Relaxed point defects in PdSe2 (C2/c)

Each is one defect in a periodic cell, named by the atoms that it adds and removes. Nearby atoms may have rearranged, and its site needn't be the most stable one. Unless it was free, the lattice is the bulk crystal's, which may come from another functional.

Rh in place of one Pd atom (Pd15RhSe32, charge -1), loosely relaxed in r2SCAN:
48
Lattice="3.8408 -8.3652 -5.5055 -3.8408 -8.3652 5.5055 -10.9517 0 0.003" pbc="T T T"
Se -4.546 -11.151 -3.075
Se 0.947 -9.076 -3.053
Se 0.969 -4.863 -3.059
Se -4.458 -7.019 -3.044
Pd -0.844 -11.474 -2.757
Pd -6.298 -9.416 -2.751
Pd -6.23 -5.317 -2.76
Pd -0.781 -7.323 -2.75
Se -2.598 -9.777 -2.458
Se -8.033 -7.679 -2.458
Se -8.031 -11.899 -2.444
Se -2.534 -5.594 -2.448
Se -1.005 -16.057 -0.304
Se -6.431 -13.987 -0.309
Se -0.971 -11.886 -0.332
Se -6.477 -9.805 -0.301
Se -0.973 -7.703 -0.314
Se -6.442 -5.603 -0.312
Se -0.974 -3.484 -0.307
Se -6.59 -1.274 -0.318
Rh -8.17 -15.682 0.029
Pd -2.721 -13.59 -0.008
Pd -8.185 -11.588 0.021
Pd -2.709 -9.46 0.002
Pd -8.191 -7.338 0.004
Pd -2.727 -5.205 0.008
Pd -8.228 -3.134 -0.04
Pd -2.745 -1.069 -0.005
Se -4.451 -15.334 0.309
Se -9.787 -13.494 0.284
Se -4.484 -11.159 0.309
Se -9.97 -9.056 0.302
Se -4.474 -6.957 0.32
Se -9.963 -4.881 0.299
Se -4.552 -2.719 0.322
Se -9.955 -0.634 0.319
Se -8.41 -11.166 2.471
Se -2.889 -9.061 2.455
Se -8.356 -6.982 2.458
Se -2.91 -4.847 2.453
Pd -10.162 -9.363 2.744
Pd -10.116 -5.262 2.748
Pd -4.645 -11.507 2.754
Pd -4.654 -7.341 2.756
Se -11.831 -11.899 3.012
Se -6.424 -9.801 3.044
Se -6.392 -5.587 3.044
Se -11.909 -7.633 3.062

One interstitial H atom (HPd16Se32, charge +1), loosely relaxed in r2SCAN:
49
Lattice="3.8408 -8.3652 -5.5055 -3.8408 -8.3652 5.5055 -10.9517 0 0.003" pbc="T T T"
Se -4.564 -11.106 -3.065
Se 0.934 -9.073 -3.064
Se -4.591 -6.974 -3.071
Pd -0.829 -11.539 -2.776
Pd -6.329 -9.392 -2.779
Pd -0.878 -7.386 -2.76
Pd -6.298 -5.204 -2.756
H 0.259 -6.122 -2.6
Se -8.076 -11.849 -2.474
Se -2.555 -9.782 -2.452
Se -8.083 -7.664 -2.469
Se -2.625 -5.62 -2.47
Se -1.002 -16.038 -0.321
Se -6.48 -13.963 -0.331
Se -0.988 -11.898 -0.34
Se -6.498 -9.745 -0.335
Se -1.009 -7.696 -0.29
Se -6.48 -5.595 -0.313
Se -1.013 -3.503 -0.325
Se -6.448 -1.387 -0.296
Pd -8.244 -15.692 -0.025
Pd -2.764 -13.611 -0.037
Pd -8.241 -11.488 -0.023
Pd -2.777 -9.398 -0.004
Pd -8.253 -7.319 -0.016
Pd -2.77 -5.241 -0.023
Pd -8.215 -3.09 0.004
Pd -2.759 -1.037 -0.012
Se -4.524 -15.336 0.271
Se -9.982 -13.232 0.299
Se -4.562 -11.093 0.299
Se -10.002 -9.064 0.29
Se -4.537 -6.958 0.296
Se -9.982 -4.824 0.283
Se -4.504 -2.78 0.293
Se -10.006 -0.683 0.28
Se -2.901 -13.094 2.374
Se -8.38 -11.141 2.436
Se -2.943 -9.041 2.443
Se -8.44 -6.967 2.436
Se -2.912 -4.888 2.433
Pd -4.705 -11.454 2.747
Pd -10.17 -9.453 2.744
Pd -4.691 -7.314 2.741
Pd -10.156 -5.202 2.731
Se -6.448 -9.743 3.038
Se -11.912 -7.696 3.037
Se -6.453 -5.604 3.032
Se -11.785 -11.745 3.07

One interstitial H atom (HPd16Se32, charge -1), loosely relaxed in r2SCAN:
49
Lattice="3.8408 -8.3652 -5.5055 -3.8408 -8.3652 5.5055 -10.9517 0 0.003" pbc="T T T"
Se -4.536 -11.129 -3.014
Se 0.944 -9.011 -2.996
Se -4.54 -6.962 -3.032
Se 0.951 -4.839 -3.022
Pd -0.822 -11.471 -2.733
Pd -6.292 -9.389 -2.743
Pd -0.811 -7.299 -2.71
Pd -6.277 -5.216 -2.727
Se -8 -11.879 -2.468
Se -2.582 -5.592 -2.454
Se -2.577 -9.747 -2.43
Se -8.028 -7.643 -2.436
Se -0.97 -15.972 -0.282
Se -6.491 -13.926 -0.286
Se -0.987 -11.824 -0.289
Se -6.49 -9.702 -0.298
Se -0.992 -7.659 -0.273
Se -6.426 -5.599 -0.279
Se -0.947 -3.599 -0.331
Se -6.499 -1.355 -0.287
Pd -8.215 -15.669 0.01
Pd -2.724 -13.562 0.025
Pd -8.181 -11.485 0.007
Pd -2.724 -9.401 0.031
Pd -8.201 -7.309 0.044
Pd -2.739 -5.246 0.009
Pd -8.177 -3.142 0.042
Pd -2.766 -0.941 0.031
H -1.717 -2.295 0.208
Se -9.934 -13.215 0.331
Se -4.465 -11.125 0.335
Se -9.936 -9.06 0.327
Se -4.444 -6.995 0.327
Se -9.724 -5.032 0.339
Se -4.5 -2.712 0.333
Se -9.937 -0.691 0.319
Se -4.444 -15.32 0.351
Se -8.359 -11.108 2.474
Se -2.89 -9.042 2.491
Se -8.335 -6.997 2.534
Se -2.9 -4.839 2.463
Pd -4.647 -11.47 2.771
Pd -10.128 -9.385 2.771
Pd -4.632 -7.298 2.776
Pd -10.075 -5.274 2.776
Se -6.395 -9.719 3.046
Se -11.87 -11.844 3.081
Se -11.883 -7.655 3.059
Se -6.392 -5.571 3.074

One interstitial H atom (HPd16Se32, atomic moments summing to 0.7 μB), loosely relaxed in r2SCAN:
49
Lattice="3.8408 -8.3652 -5.5055 -3.8408 -8.3652 5.5055 -10.9517 0 0.003" pbc="T T T"
Se -4.532 -11.129 -3.023
Se 0.95 -9.016 -2.996
Se -4.535 -6.961 -3.034
Se 0.952 -4.827 -3.034
Pd -0.818 -11.474 -2.735
Pd -6.288 -9.39 -2.74
Pd -0.808 -7.308 -2.713
Pd -6.274 -5.218 -2.727
Se -8.012 -11.888 -2.454
Se -2.573 -9.751 -2.429
Se -8.025 -7.64 -2.437
Se -2.584 -5.604 -2.437
Se -0.938 -3.608 -0.351
Se -0.96 -15.989 -0.286
Se -6.46 -13.948 -0.281
Se -0.968 -11.827 -0.293
Se -6.475 -9.738 -0.302
Se -0.975 -7.67 -0.277
Se -6.421 -5.579 -0.281
Se -6.482 -1.375 -0.287
Pd -8.212 -15.673 0.013
Pd -2.716 -13.558 0.023
Pd -8.192 -11.501 0.008
Pd -2.728 -9.396 0.028
Pd -8.206 -7.278 0.038
Pd -2.736 -5.246 0.021
Pd -8.179 -3.153 0.035
Pd -2.758 -0.965 0.034
H -1.656 -2.265 0.218
Se -9.955 -13.219 0.335
Se -4.49 -11.107 0.326
Se -9.946 -9.036 0.333
Se -4.466 -6.977 0.33
Se -4.507 -2.728 0.333
Se -9.958 -0.676 0.325
Se -4.451 -15.302 0.355
Se -9.788 -5.001 0.355
Se -8.364 -11.117 2.47
Se -2.893 -9.037 2.485
Se -8.331 -6.975 2.512
Se -2.901 -4.847 2.473
Pd -4.657 -11.462 2.757
Pd -10.124 -9.39 2.774
Pd -4.638 -7.298 2.776
Pd -10.084 -5.265 2.788
Se -11.866 -11.848 3.076
Se -6.407 -9.729 3.053
Se -11.879 -7.662 3.063
Se -6.389 -5.565 3.075

One interstitial Mg atom (MgPd16Se32, charge +2), relaxed in r2SCAN:
49
Lattice="3.8408 -8.3652 -5.5055 -3.8408 -8.3652 5.5055 -10.9517 0 0.003" pbc="T T T"
Se -4.548 -11.072 -3.078
Se 0.951 -9.011 -3.087
Se -4.546 -6.926 -3.042
Se 0.928 -4.829 -3.047
Pd -0.807 -7.296 -2.786
Pd -6.296 -5.207 -2.761
Pd -0.84 -11.443 -2.726
Pd -6.318 -9.36 -2.744
Se -2.563 -5.549 -2.465
Se -8.014 -11.762 -2.442
Se -2.599 -9.759 -2.446
Se -8.063 -7.632 -2.446
Se -0.931 -7.887 -0.402
Se -0.985 -16.002 -0.318
Se -6.466 -13.932 -0.296
Se -0.979 -11.832 -0.278
Se -6.45 -9.737 -0.302
Se -6.455 -5.563 -0.317
Se -1.008 -3.395 -0.327
Se -6.41 -1.401 -0.322
Pd -8.226 -15.67 0.029
Pd -2.738 -13.558 0.009
Pd -8.195 -11.475 0.011
Pd -2.778 -9.471 0
Pd -8.217 -7.282 0.014
Pd -2.849 -5.086 -0.041
Pd -8.174 -3.081 -0.021
Pd -2.72 -1.024 -0.024
Se -4.5 -15.271 0.302
Se -9.964 -13.206 0.303
Se -4.536 -11.16 0.282
Se -9.876 -9.126 0.299
Se -4.509 -6.916 0.291
Se -9.898 -4.817 0.258
Se -4.49 -2.726 0.336
Se -10.005 -0.637 0.334
Mg -11.905 -6.093 1.401
Se -8.338 -11.162 2.464
Se -3.013 -9.14 2.456
Se -8.361 -6.909 2.475
Se -2.967 -4.816 2.498
Pd -4.679 -11.469 2.734
Pd -10.1 -9.491 2.74
Pd -4.656 -7.29 2.743
Pd -10.012 -5.08 2.788
Se -11.875 -11.833 3.03
Se -6.425 -9.736 3.027
Se -11.939 -7.907 3.148
Se -6.398 -5.554 3.057

One interstitial Mg atom (MgPd16Se32), relaxed in r2SCAN:
49
Lattice="3.8408 -8.3652 -5.5055 -3.8408 -8.3652 5.5055 -10.9517 0 0.003" pbc="T T T"
Se -4.549 -11.091 -3.063
Se 0.948 -9.023 -3.076
Se -4.545 -6.938 -3.053
Se 0.912 -4.819 -3.01
Pd -6.317 -9.375 -2.751
Pd -0.806 -7.295 -2.763
Pd -6.295 -5.213 -2.754
Pd -0.863 -11.426 -2.734
Se -7.974 -11.781 -2.472
Se -2.616 -9.736 -2.45
Se -8.06 -7.64 -2.455
Se -2.572 -5.542 -2.474
Se -0.946 -7.873 -0.388
Se -0.999 -15.976 -0.311
Se -6.496 -13.91 -0.287
Se -1.019 -11.821 -0.289
Se -6.49 -9.704 -0.303
Se -6.455 -5.613 -0.311
Se -1.151 -3.359 -0.318
Se -6.483 -1.338 -0.31
Pd -8.231 -15.658 0.006
Pd -2.749 -13.564 0.026
Pd -8.185 -11.488 0.003
Pd -2.776 -9.458 0.009
Pd -8.22 -7.326 0.024
Pd -2.91 -5.088 -0.049
Pd -8.175 -3.076 -0.011
Pd -2.704 -1.013 -0.024
Se -4.461 -15.325 0.322
Se -9.946 -13.218 0.306
Se -4.497 -11.171 0.296
Se -9.85 -9.178 0.298
Se -4.469 -6.982 0.287
Se -9.709 -4.953 0.274
Se -4.506 -2.69 0.322
Se -9.972 -0.664 0.317
Mg -0.918 -5.956 1.294
Se -8.349 -11.144 2.469
Se -2.989 -9.12 2.468
Se -8.338 -6.98 2.518
Se -2.987 -4.814 2.496
Pd -4.702 -11.444 2.749
Pd -10.109 -9.455 2.743
Pd -4.653 -7.293 2.749
Pd -9.962 -5.135 2.797
Se -11.88 -11.827 3.035
Se -6.428 -9.702 2.999
Se -11.93 -7.818 3.091
Se -6.407 -5.569 3.067

One interstitial Ag atom (AgPd16Se32, charge +1), relaxed in r2SCAN:
49
Lattice="3.8408 -8.3652 -5.5055 -3.8408 -8.3652 5.5055 -10.9517 0 0.003" pbc="T T T"
Ag -8.051 -10.439 -4.132
Se -4.559 -6.909 -3.081
Se 0.97 -4.853 -3.098
Se -4.533 -11.071 -3.035
Se 0.913 -8.973 -3.002
Pd -0.815 -11.481 -2.769
Pd -6.172 -9.229 -2.691
Pd -0.829 -7.277 -2.737
Pd -6.313 -5.185 -2.737
Se -2.551 -9.739 -2.456
Se -2.604 -5.585 -2.459
Se -8.022 -7.58 -2.418
Se -8.104 -12.154 -2.315
Se -0.926 -3.789 -0.448
Se -1.005 -15.949 -0.34
Se -6.397 -13.954 -0.329
Se -0.979 -11.813 -0.324
Se -6.476 -9.764 -0.285
Se -0.96 -7.684 -0.289
Se -6.442 -5.564 -0.294
Se -6.468 -1.388 -0.305
Pd -8.183 -15.623 -0.024
Pd -2.712 -13.559 -0.033
Pd -2.731 -9.397 0.001
Pd -8.188 -7.297 0.029
Pd -2.767 -5.342 -0.007
Pd -8.228 -3.109 0.014
Pd -2.865 -0.874 -0.048
Pd -8.237 -11.514 0.051
Se -4.456 -15.288 0.327
Se -10.011 -13.213 0.341
Se -4.5 -11.107 0.285
Se -9.942 -9.051 0.315
Se -4.547 -7.012 0.271
Se -9.853 -4.991 0.284
Se -4.505 -2.716 0.294
Se -9.929 -0.591 0.281
Se -8.386 -11.119 2.485
Se -2.929 -9.04 2.455
Se -8.323 -7.003 2.482
Se -3.025 -4.987 2.46
Pd -4.641 -11.519 2.697
Pd -4.682 -7.297 2.727
Pd -10.098 -5.351 2.736
Pd -10.14 -9.404 2.756
Se -6.399 -9.759 3.04
Se -11.893 -7.673 3.034
Se -6.42 -5.549 3.023
Se -11.898 -11.817 3.062

One interstitial Ag atom (AgPd16Se32, charge -1), loosely relaxed in r2SCAN:
49
Lattice="3.8408 -8.3652 -5.5055 -3.8408 -8.3652 5.5055 -10.9517 0 0.003" pbc="T T T"
Se 0.952 -9.022 -3.081
Se -4.483 -11.152 -3.036
Se -4.579 -6.942 -3.036
Se 0.931 -4.843 -3.024
Pd -6.349 -5.187 -2.845
Pd -0.675 -11.261 -2.694
Pd -6.245 -9.416 -2.743
Pd -0.805 -7.305 -2.72
Se -7.931 -11.761 -2.453
Se -8.03 -7.708 -2.476
Se -2.571 -9.697 -2.438
Se -2.58 -5.595 -2.434
Se -6.839 -5.604 -0.502
Se -0.908 -16.026 -0.307
Se -6.491 -13.901 -0.301
Se -1.043 -11.822 -0.31
Se -6.442 -9.736 -0.281
Se -0.958 -7.728 -0.28
Se -1.028 -3.454 -0.293
Se -6.521 -1.282 -0.301
Pd -8.214 -15.659 0.002
Pd -2.768 -13.613 0.047
Pd -8.173 -11.478 0.01
Pd -2.722 -9.448 0.035
Pd -8.315 -7.438 -0.03
Pd -2.633 -5.299 0.03
Pd -8.16 -3.117 -0.012
Pd -2.683 -0.955 -0.037
Se -9.899 -13.22 0.253
Se -4.47 -11.18 0.317
Se -9.96 -9.223 0.276
Se -4.258 -7.221 0.253
Se -9.965 -4.814 0.302
Se -4.469 -2.559 0.293
Se -9.895 -0.726 0.316
Se -4.51 -15.328 0.359
Ag -5.219 -4.909 1.226
Se -8.526 -7.102 2.444
Se -8.382 -11.163 2.488
Se -2.842 -9.14 2.524
Se -2.798 -4.777 2.502
Pd -10.143 -9.424 2.744
Pd -4.608 -7.486 2.741
Pd -4.677 -11.498 2.762
Pd -10.129 -5.218 2.751
Se -11.89 -11.77 2.975
Se -6.401 -9.745 3.018
Se -11.894 -7.678 3.041
Se -6.524 -5.854 3.162

One interstitial Li atom (LiPd16Se32, charge -1), relaxed in r2SCAN:
49
Lattice="3.8408 -8.3652 -5.5055 -3.8408 -8.3652 5.5055 -10.9517 0 0.003" pbc="T T T"
Li -8.051 -10.225 -4.127
Se -4.538 -6.935 -3.052
Se 0.946 -4.863 -3.064
Se -4.522 -11.139 -3.025
Se 0.9 -9.026 -3.034
Pd -0.811 -11.488 -2.754
Pd -6.194 -9.328 -2.725
Pd -0.838 -7.285 -2.745
Pd -6.303 -5.21 -2.749
Se -2.565 -9.758 -2.457
Se -8.016 -7.63 -2.464
Se -2.588 -5.573 -2.464
Se -8.073 -11.989 -2.413
Se -0.981 -3.616 -0.359
Se -1.044 -15.986 -0.321
Se -6.465 -13.932 -0.313
Se -1.009 -11.825 -0.31
Se -6.494 -9.746 -0.302
Se -1.017 -7.653 -0.302
Se -6.484 -5.555 -0.303
Se -6.487 -1.402 -0.313
Pd -8.188 -15.655 -0.007
Pd -2.722 -13.584 -0.014
Pd -8.223 -11.501 0.012
Pd -2.737 -9.404 0.008
Pd -8.198 -7.317 0.003
Pd -2.765 -5.269 -0.002
Pd -8.221 -3.138 0.009
Pd -2.818 -0.97 -0.035
Se -4.474 -15.305 0.315
Se -9.955 -13.24 0.319
Se -4.466 -11.147 0.312
Se -9.937 -9.058 0.306
Se -4.485 -6.998 0.296
Se -9.886 -4.952 0.297
Se -4.467 -2.786 0.298
Se -9.862 -0.699 0.292
Se -8.384 -11.137 2.464
Se -2.911 -9.041 2.474
Se -8.351 -6.981 2.469
Se -2.958 -4.924 2.463
Pd -4.652 -11.498 2.742
Pd -4.674 -7.305 2.743
Pd -10.109 -5.277 2.744
Pd -10.138 -9.408 2.75
Se -11.897 -11.843 3.047
Se -6.409 -9.75 3.028
Se -11.882 -7.663 3.032
Se -6.414 -5.563 3.024

One interstitial Li atom (LiPd36Se72, charge +1), relaxed in r2SCAN:
109
Lattice="12.5867 2.0913 5.501 7.6817 -4.1826 -11.0111 -3.27 8.3652 -11.008" pbc="T T T"
Pd 5.223 3.141 -19.265
Se 3.466 4.86 -18.963
Se 5.057 2.775 -16.829
Se 10.545 4.849 -16.831
Pd 8.782 3.139 -16.522
Pd 3.318 5.214 -16.518
Pd 14.261 5.232 -16.524
Se 7.008 1.453 -16.195
Se 12.501 3.525 -16.206
Se 7.024 5.605 -16.206
Se 8.591 -0.655 -14.06
Se 8.626 3.508 -14.077
Se 3.176 5.56 -14.068
Se 14.103 5.598 -14.081
Pd 6.848 1.069 -13.754
Pd 12.346 3.145 -13.764
Pd 6.866 5.223 -13.764
Pd 1.412 7.249 -13.763
Pd 12.338 7.303 -13.771
Se 10.578 4.855 -13.457
Se 5.111 6.942 -13.454
Se 10.598 0.714 -13.445
Se 5.097 2.771 -13.448
Se 6.693 0.677 -11.315
Se 12.187 2.762 -11.321
Se 6.705 4.839 -11.325
Se 1.254 6.898 -11.323
Se 12.182 6.921 -11.329
Pd 10.425 1.054 -11.003
Pd 4.943 3.132 -11.005
Pd 15.898 3.141 -11.009
Pd 10.416 5.218 -11.014
Pd 4.945 7.316 -11.012
Se 8.657 -0.651 -10.7
Se 3.182 1.425 -10.701
Se 14.141 1.427 -10.702
Se 8.659 3.509 -10.702
Se 3.205 5.587 -10.697
Se 14.141 5.593 -10.703
Se -2.295 7.699 -10.684
Se 8.624 7.661 -10.705
Se 10.256 -2.756 -8.559
Se 4.784 -0.678 -8.583
Se 15.736 -0.675 -8.571
Se 10.256 1.418 -8.564
Se 4.789 3.515 -8.563
Se 15.731 3.498 -8.564
Se -0.699 5.601 -8.561
Se 10.252 5.586 -8.571
Se 4.781 7.691 -8.569
Pd 8.498 -1.041 -8.263
Pd 3.021 1.037 -8.275
Pd 13.977 1.044 -8.262
Pd 8.496 3.138 -8.262
Pd 3.025 5.232 -8.262
Pd 13.974 5.217 -8.262
Pd 8.489 7.309 -8.261
Se 12.221 -1.411 -7.958
Se 17.694 0.67 -7.962
Se 1.262 2.764 -7.963
Se 12.216 2.76 -7.952
Se 6.749 4.869 -7.957
Se 1.261 6.951 -7.957
Se 6.734 9.038 -7.955
Se 6.737 0.675 -7.947
Se 12.212 6.928 -7.948
Se 2.887 0.513 -5.873
Se 8.344 -1.436 -5.826
Se 19.291 -1.423 -5.828
Se 13.815 0.661 -5.824
Se 8.339 2.754 -5.822
Se 13.811 4.843 -5.821
Se 2.846 4.887 -5.825
Se 8.351 6.956 -5.819
Pd 12.051 -1.049 -5.515
Pd 6.578 1.046 -5.501
Pd 17.534 1.04 -5.519
Pd 12.054 3.131 -5.509
Pd 1.029 3.21 -5.537
Pd 6.603 5.257 -5.514
Pd 12.062 7.306 -5.502
Se 4.881 -0.735 -5.199
Se 15.77 -0.67 -5.201
Se 10.29 1.421 -5.199
Se 4.852 3.544 -5.205
Se 10.296 5.605 -5.199
Li 2.885 2.255 -4.123
Se 11.874 -0.695 -3.072
Se 6.425 1.429 -3.054
Se 11.888 3.501 -3.066
Se 6.442 5.635 -3.072
Pd 10.129 1.042 -2.76
Pd 10.134 5.227 -2.76
Pd 4.732 3.214 -2.725
Se 13.826 0.63 -2.454
Se 2.875 0.521 -2.382
Se 8.381 2.767 -2.446
Se 8.393 6.964 -2.44
Se 9.967 0.664 -0.321
Se 4.498 2.757 -0.302
Se 9.968 4.848 -0.323
Pd 2.74 1.036 0.024
Pd 13.665 0.973 -0.006
Pd 8.212 3.137 -0.002
Se 6.454 1.424 0.311
Se 11.921 3.528 0.297
Se 13.468 1.342 2.441
Pd 6.294 1.046 2.75
Pd 11.774 3.135 2.74

One interstitial F atom (FPd16Se32, charge -1), loosely relaxed in r2SCAN:
49
Lattice="3.8408 -8.3652 -5.5055 -3.8408 -8.3652 5.5055 -10.9517 0 0.003" pbc="T T T"
Se 0.969 -9.063 -3.08
Se -4.495 -6.971 -3.07
Se -4.528 -11.089 -3.039
Se 0.983 -4.839 -3.026
Pd -6.252 -9.369 -2.763
Pd -0.794 -7.315 -2.769
Pd -6.249 -5.238 -2.808
Pd -0.731 -11.397 -2.74
Se -7.99 -11.831 -2.494
Se -2.535 -9.713 -2.475
Se -8.026 -7.643 -2.529
Se -2.541 -5.572 -2.467
Se -0.913 -16.106 -0.354
Se -6.458 -5.617 -0.408
Se -6.493 -13.892 -0.321
Se -0.96 -11.85 -0.322
Se -6.46 -9.724 -0.32
Se -0.969 -7.651 -0.333
Se -0.959 -3.467 -0.329
Se -6.424 -1.379 -0.327
Pd -8.21 -7.356 -0.064
Pd -8.172 -15.68 -0.016
Pd -2.729 -13.562 0.038
Pd -8.176 -11.49 -0.04
Pd -2.692 -9.399 -0.017
Pd -2.7 -5.199 -0.013
Pd -8.165 -3.114 -0.003
Pd -2.688 -1.062 -0.045
Se -9.954 -9.083 0.246
Se -4.496 -15.305 0.321
Se -9.91 -13.232 0.26
Se -4.427 -11.146 0.283
Se -4.411 -6.966 0.253
Se -9.894 -4.865 0.293
Se -4.429 -2.755 0.295
Se -9.825 -0.751 0.306
F -6.46 -4.641 2.124
Se -8.363 -11.164 2.427
Se -2.819 -9.105 2.442
Se -8.542 -7.142 2.415
Se -2.869 -4.81 2.44
Pd -4.629 -11.511 2.728
Pd -10.104 -9.4 2.717
Pd -4.566 -7.41 2.687
Pd -10.114 -5.238 2.735
Se -11.82 -11.835 3.041
Se -6.391 -9.801 3.005
Se -11.877 -7.662 3.029
Se -6.468 -6.08 3.325

One interstitial F atom (FPd16Se32, charge +1), loosely relaxed in r2SCAN:
49
Lattice="3.8408 -8.3652 -5.5055 -3.8408 -8.3652 5.5055 -10.9517 0 0.003" pbc="T T T"
F -7.991 -10.801 -3.32
Se -4.523 -11.043 -3.069
Se 0.92 -8.961 -3.06
Se -4.536 -6.914 -3.076
Se 0.953 -4.856 -3.081
Pd -0.826 -11.5 -2.775
Pd -0.809 -7.256 -2.762
Pd -6.302 -5.186 -2.753
Pd -6.213 -9.248 -2.733
Se -2.53 -9.729 -2.48
Se -8.046 -7.59 -2.46
Se -2.569 -5.529 -2.501
Se -8.177 -12.3 -2.261
Se -0.978 -3.529 -0.401
Se -0.965 -15.997 -0.332
Se -6.371 -13.997 -0.309
Se -0.997 -11.828 -0.327
Se -6.452 -9.757 -0.318
Se -0.969 -7.639 -0.317
Se -6.46 -5.556 -0.32
Se -6.441 -1.383 -0.335
Pd -2.75 -5.252 -0.064
Pd -8.183 -15.662 -0.024
Pd -2.725 -13.581 -0.022
Pd -8.233 -11.504 0.007
Pd -2.725 -9.375 -0.027
Pd -8.218 -7.28 -0.015
Pd -8.215 -3.087 -0.006
Pd -2.724 -0.996 -0.014
Se -4.532 -6.959 0.233
Se -4.431 -15.349 0.305
Se -10.022 -13.217 0.323
Se -4.489 -11.1 0.26
Se -9.971 -9.011 0.279
Se -9.96 -4.838 0.282
Se -4.487 -2.725 0.286
Se -9.954 -0.607 0.298
Se -8.362 -11.093 2.44
Se -2.917 -9.029 2.424
Se -8.353 -6.976 2.44
Se -3.118 -5.048 2.384
Pd -4.642 -11.503 2.693
Pd -10.132 -9.397 2.72
Pd -4.661 -7.27 2.708
Pd -10.125 -5.302 2.727
Se -11.897 -11.83 3.049
Se -6.373 -9.742 3.038
Se -11.889 -7.689 3.032
Se -6.447 -5.559 3.026

One interstitial Ni atom (NiPd16Se32, charge +2, atomic moments summing to 1.8 μB), loosely relaxed in r2SCAN:
49
Lattice="3.8408 -8.3652 -5.5055 -3.8408 -8.3652 5.5055 -10.9517 0 0.003" pbc="T T T"
Se 0.943 -8.994 -3.07
Se -4.595 -6.928 -3.068
Se 0.951 -4.872 -3.07
Se -4.484 -11.175 -3.049
Pd -0.814 -7.283 -2.755
Pd -6.309 -5.144 -2.797
Pd -0.746 -11.357 -2.728
Pd -6.254 -9.453 -2.725
Se -7.939 -11.744 -2.442
Se -2.574 -9.717 -2.448
Se -8.005 -7.707 -2.447
Se -2.586 -5.603 -2.44
Se -6.653 -5.485 -0.361
Se -0.909 -16.121 -0.304
Se -6.468 -13.93 -0.304
Se -0.965 -11.841 -0.304
Se -6.422 -9.765 -0.27
Se -0.964 -7.68 -0.317
Se -1.001 -3.505 -0.317
Se -6.488 -1.363 -0.305
Pd -8.202 -15.691 -0.003
Pd -2.722 -13.577 -0.004
Pd -8.192 -11.466 0.01
Pd -2.724 -9.403 0.009
Pd -8.26 -7.344 -0.012
Pd -2.702 -5.289 0.013
Pd -8.21 -3.157 -0.024
Pd -2.691 -1.047 0.006
Se -4.512 -15.279 0.31
Se -9.957 -13.194 0.273
Se -4.482 -11.144 0.307
Se -9.983 -9.08 0.292
Se -4.464 -7.052 0.293
Se -10.012 -4.851 0.306
Se -4.523 -2.7 0.303
Se -9.917 -0.728 0.329
Ni -5.118 -5.051 1.334
Se -8.488 -7.032 2.422
Se -8.397 -11.133 2.457
Se -2.825 -9.109 2.469
Se -2.906 -4.85 2.458
Pd -4.667 -11.545 2.739
Pd -10.125 -9.377 2.752
Pd -4.625 -7.478 2.757
Pd -10.131 -5.194 2.756
Se -11.908 -11.798 3.008
Se -11.881 -7.658 3.045
Se -6.386 -9.798 3.059
Se -6.434 -5.793 3.096

One interstitial Ni atom (NiPd16Se32, charge +4), relaxed in r2SCAN:
49
Lattice="3.8408 -8.3652 -5.5055 -3.8408 -8.3652 5.5055 -10.9517 0 0.003" pbc="T T T"
Se 0.941 -8.982 -3.096
Se -4.626 -6.907 -3.073
Se 0.949 -4.91 -3.09
Se -4.477 -11.186 -3.05
Pd -0.818 -7.294 -2.756
Pd -6.315 -5.114 -2.804
Pd -0.743 -11.36 -2.731
Pd -6.24 -9.462 -2.716
Se -7.913 -11.699 -2.434
Se -2.56 -9.7 -2.443
Se -7.997 -7.731 -2.425
Se -2.58 -5.62 -2.405
Se -0.879 -16.182 -0.306
Se -6.462 -13.916 -0.301
Se -0.983 -11.854 -0.307
Se -6.409 -9.763 -0.26
Se -0.945 -7.676 -0.31
Se -6.701 -5.401 -0.334
Se -1.007 -3.52 -0.323
Se -6.476 -1.379 -0.312
Pd -8.199 -15.665 0.001
Pd -2.723 -13.606 -0.028
Pd -8.187 -11.448 0.007
Pd -2.72 -9.379 0.011
Pd -8.251 -7.324 -0.005
Pd -2.731 -5.274 0.03
Pd -8.233 -3.16 -0.043
Pd -2.686 -1.066 -0.004
Se -4.526 -15.292 0.302
Se -9.962 -13.168 0.263
Se -4.475 -11.132 0.305
Se -9.972 -9.059 0.288
Se -4.466 -7.04 0.316
Se -10.036 -4.857 0.302
Se -4.521 -2.722 0.292
Se -9.866 -0.744 0.331
Ni -5.144 -5.048 1.365
Se -8.415 -11.109 2.436
Se -8.527 -7.018 2.404
Se -2.786 -9.111 2.461
Se -2.932 -4.846 2.459
Pd -4.668 -11.588 2.726
Pd -10.105 -9.333 2.76
Pd -4.622 -7.539 2.757
Pd -10.141 -5.163 2.761
Se -11.933 -11.8 2.995
Se -6.365 -9.837 3.066
Se -11.873 -7.626 3.057
Se -6.416 -5.874 3.098
